Relaxed structures from a DFT study of a free-standing 1.21 nm thick (110) film of NiAl (Pm-3m); 6 atomic layers, with 8.6 F atoms/nm² adsorbed in an ordered layer on the top face

They can include metastable forms, forms that only their symmetry keeps from distorting, and reference structures, such as a clean host or a free molecule. Many lattices were held, and may come from another functional.

A film (6 Al, 1 F and 6 Ni atoms), relaxed in PBEsol:
13
Lattice="2.8616 0 0 0 4.0469 0 0 0 25.1" pbc="T T F"
Al 1.435 0.006 7.337
Ni 0.005 2.029 7.54
Ni 0.005 0.006 9.456
Al 1.435 2.029 9.458
Al 1.435 0.006 11.471
Ni 0.005 2.029 11.481
Ni 0.005 0.006 13.484
Al 1.435 2.029 13.523
Al 1.435 0.006 15.451
Ni 0.005 2.029 15.616
Ni 0.005 0.006 17.293
Al 1.435 2.029 17.897
F 0.005 2.029 19.161

A film (6 Al, 1 F and 6 Ni atoms), relaxed in r2SCAN:
13
Lattice="2.8616 0 0 0 4.0469 0 0 0 25.1" pbc="T T F"
Al 1.435 0.006 7.352
Ni 0.005 2.029 7.531
Al 1.435 2.029 9.45
Ni 0.005 0.006 9.463
Al 1.435 0.006 11.47
Ni 0.005 2.029 11.476
Ni 0.005 0.006 13.488
Al 1.435 2.029 13.523
Al 1.435 0.006 15.456
Ni 0.005 2.029 15.615
Ni 0.005 0.006 17.297
Al 1.435 2.029 17.898
F 0.005 2.029 19.149
